Relaxed structures: Pnma Cs2S(001) on R-3c TeO3(10-11)

2 cells of Cs2S(001) on 4 of TeO3(10-11), with [110] along [1-210]; the film is strained by +3.5% and −4.9% in the plane and +1.1% along its normal. The learned potential PET-MAD placed the film on the substrate, for up to three pairs of terminations. DFT then relaxed up to 6 Å on each side of the interface, with the rest of the substrate held and the rest of the film rigid, and the same atoms of each slab alone.

The interface (32 Cs, 108 O, 16 S and 36 Te atoms), relaxed in r2SCAN+rVV10:
192
Lattice="-9.7661 0 0 -4.883 -9.1396 0 0 0 53.76" pbc="T T F"
O -9.447 -0.792 7.001
O -4.564 -0.792 7.001
O -13.605 -7.255 7.085
O -8.722 -7.255 7.085
O -9.93 -1.952 7.359
O -5.047 -1.952 7.359
Te -9.709 -8.213 8.251
Te -4.826 -8.213 8.251
Te -7.379 -3.536 8.283
Te -2.496 -3.536 8.283
O -11.422 -9.093 8.646
O -6.539 -9.093 8.646
O -8.93 -4.562 8.595
O -4.047 -4.562 8.595
O -10.499 -6.647 9.147
O -5.616 -6.647 9.147
O -8.019 -2.025 9.201
O -3.136 -2.025 9.201
O -11.322 -4.15 9.798
O -6.439 -4.15 9.798
O -13.765 -8.739 9.896
O -8.882 -8.739 9.896
Te -9.759 -5.243 10.259
Te -4.876 -5.243 10.259
Te -7.284 -0.601 10.322
Te -2.401 -0.601 10.322
O -13.056 -6.232 10.66
O -8.173 -6.232 10.66
O -10.604 -1.641 10.665
O -5.721 -1.641 10.665
O -9.028 -3.741 11.215
O -4.145 -3.741 11.215
O -11.418 -8.28 11.278
O -6.535 -8.28 11.278
O -10.611 -5.825 11.858
O -5.728 -5.825 11.858
O -8.164 -1.271 11.878
O -3.281 -1.271 11.878
Te -12.199 -6.841 12.311
Te -7.316 -6.841 12.311
Te -9.755 -2.29 12.301
Te -4.872 -2.29 12.301
O -13.771 -7.846 12.698
O -8.888 -7.846 12.698
O -11.334 -3.287 12.701
O -6.451 -3.287 12.701
O -8.011 -5.382 13.312
O -3.128 -5.382 13.312
O -5.57 -0.812 13.312
O -0.687 -0.812 13.312
O -11.33 -7.483 13.877
O -6.447 -7.483 13.877
O -8.889 -2.914 13.877
O -4.005 -2.914 13.877
Te -9.766 -8.483 14.317
Te -4.883 -8.483 14.317
Te -7.325 -3.913 14.317
Te -2.442 -3.913 14.317
O -10.644 -4.913 14.757
O -5.761 -4.913 14.757
O -8.202 -0.343 14.757
O -3.319 -0.343 14.757
O -9.08 -7.015 15.323
O -4.197 -7.015 15.323
O -6.638 -2.445 15.323
O -1.755 -2.445 15.323
O -10.644 -9.116 15.888
O -5.761 -9.116 15.888
O -8.202 -4.546 15.888
O -3.319 -4.546 15.888
Te -9.766 -5.546 16.328
Te -4.883 -5.546 16.328
Te -7.325 -0.976 16.328
Te -2.442 -0.976 16.328
O -11.33 -6.546 16.769
O -6.447 -6.546 16.769
O -8.889 -1.976 16.769
O -4.005 -1.976 16.769
O -12.894 -8.647 17.334
O -8.011 -8.647 17.334
O -10.453 -4.077 17.334
O -5.57 -4.077 17.334
O -8.889 -6.179 17.9
O -4.005 -6.179 17.9
O -6.447 -1.609 17.9
O -1.564 -1.609 17.9
Te -12.208 -7.179 18.34
Te -7.325 -7.179 18.34
Te -9.766 -2.609 18.34
Te -4.883 -2.609 18.34
O -10.644 -8.178 18.78
O -5.761 -8.178 18.78
O -8.202 -3.609 18.78
O -3.319 -3.609 18.78
O -11.521 -5.71 19.346
O -6.638 -5.71 19.346
O -9.08 -1.14 19.346
O -4.197 -1.14 19.346
O -13.078 -7.81 19.929
O -8.209 -7.776 19.941
O -10.649 -3.248 19.918
O -5.76 -3.226 19.932
Te -9.748 -8.813 20.367
Te -4.882 -8.812 20.358
Te -7.321 -4.233 20.351
Te -2.454 -4.249 20.352
O -4.019 -5.251 20.836
O -8.911 -5.206 20.829
O -6.427 -0.674 20.843
O -1.593 -0.646 20.774
O -3.172 -2.795 21.342
O -10.466 -7.37 21.444
O -5.593 -7.348 21.371
O -8.025 -2.782 21.412
O -11.343 -4.869 21.974
O -6.462 -4.831 21.954
O -8.847 -0.27 21.966
O -3.976 -0.294 21.975
Te -9.769 -5.867 22.388
Te -4.937 -5.877 22.396
Te -2.421 -1.36 22.354
Te -7.302 -1.321 22.401
O -10.491 -2.33 22.522
O -13.098 -6.899 22.807
O -8.156 -6.752 22.859
O -5.801 -2.332 22.944
O -6.471 -9.063 23.409
O -11.507 -9.032 23.542
O -4.216 -4.51 23.548
O -9.138 -4.445 23.582
O -5.79 -6.561 23.958
O -10.711 -6.401 24.035
O -2.94 -2.095 23.96
O -8.269 -1.857 24.044
Te -9.902 -2.833 24.223
Te -7.378 -7.704 24.363
Te -12.224 -7.47 24.363
Te -5.049 -3.098 24.596
O -8.955 -8.416 24.925
O -6.453 -3.982 25.355
O -6.659 -7.673 26.035
O -3.244 -3.931 26.643
O -11.935 -6.135 26.66
O -10.557 -4.094 26.684
Cs -2.61 -1.091 27.061
S -11.837 -4.708 27.215
Cs -5.214 -5.937 27.453
Cs -8.952 -6.611 27.589
Cs -6.668 -1.944 27.72
S -9.377 -0.176 28.323
Cs -12.132 -7.365 29.638
Cs -9.903 -3.069 29.62
S -4.589 -0.187 30.046
S -7.07 -4.672 30.146
Cs -3.881 -3.499 30.541
Cs -6.254 -8.164 30.856
Cs -9.884 -5.92 32.29
Cs -7.442 -1.35 32.29
S -13.112 -6.976 32.917
S -10.671 -2.406 32.917
Cs -6.272 -5.124 33.349
Cs -3.83 -0.554 33.349
Cs -5.361 -8.785 34.895
Cs -2.92 -4.215 34.895
S -8.292 -6.932 35.324
S -5.85 -2.362 35.324
Cs -11.518 -7.992 35.955
Cs -9.077 -3.422 35.955
Cs -5.415 -5.706 37.556
Cs -2.974 -1.136 37.556
S -11.954 -4.644 38.183
S -9.513 -0.074 38.183
Cs -9.027 -6.5 38.614
Cs -6.586 -1.93 38.614
Cs -12.377 -7.407 40.163
Cs -9.936 -2.837 40.163
S -7.012 -4.691 40.597
S -4.571 -0.121 40.597
Cs -6.224 -8.204 41.22
Cs -3.782 -3.634 41.22
Cs -9.934 -5.919 42.829
Cs -7.492 -1.349 42.829
S -13.125 -7.085 43.616
S -10.684 -2.515 43.616
Cs -6.202 -5.178 43.791
Cs -3.76 -0.608 43.791
S -8.286 -6.946 45.648
S -5.844 -2.376 45.648
Cs -5.444 -8.813 45.707
Cs -3.002 -4.243 45.707
Cs -11.094 -8.348 46.568
Cs -8.653 -3.778 46.568

The strained slab of Pnma Cs2S(001) alone (32 Cs and 16 S atoms), relaxed in r2SCAN+rVV10:
48
Lattice="-9.7661 0 0 -4.883 -9.1396 0 0 0 33.6" pbc="T T F"
Cs -4.909 -6.223 7.059
Cs -2.467 -1.654 7.059
Cs -8.995 -6.705 7.91
S -11.85 -4.843 7.904
Cs -6.553 -2.135 7.91
S -9.409 -0.273 7.904
Cs -12.2 -7.643 9.754
Cs -9.758 -3.073 9.754
S -6.912 -4.963 9.951
S -4.47 -0.393 9.951
Cs -6.153 -8.382 10.743
Cs -3.711 -3.812 10.743
Cs -9.783 -6.094 12.337
Cs -7.342 -1.524 12.337
S -13.012 -7.151 12.964
S -10.57 -2.581 12.964
Cs -6.172 -5.299 13.396
Cs -3.73 -0.729 13.396
Cs -5.261 -8.96 14.942
Cs -2.82 -4.39 14.942
S -8.191 -7.106 15.372
S -5.75 -2.536 15.372
Cs -11.418 -8.167 16.002
Cs -8.976 -3.597 16.002
Cs -5.315 -5.88 17.603
Cs -2.873 -1.311 17.603
S -11.854 -4.819 18.231
S -9.412 -0.249 18.231
Cs -8.927 -6.675 18.662
Cs -6.485 -2.105 18.662
Cs -12.277 -7.581 20.21
Cs -9.835 -3.012 20.21
S -6.912 -4.866 20.645
S -4.47 -0.296 20.645
Cs -6.123 -8.378 21.267
Cs -3.682 -3.808 21.267
Cs -9.833 -6.093 22.877
Cs -7.391 -1.523 22.877
S -13.025 -7.259 23.663
S -10.583 -2.69 23.663
Cs -6.101 -5.352 23.839
Cs -3.66 -0.782 23.839
S -8.185 -7.12 25.695
S -5.744 -2.551 25.695
Cs -5.343 -8.987 25.755
Cs -2.902 -4.417 25.755
Cs -10.994 -8.523 26.615
Cs -8.552 -3.953 26.615
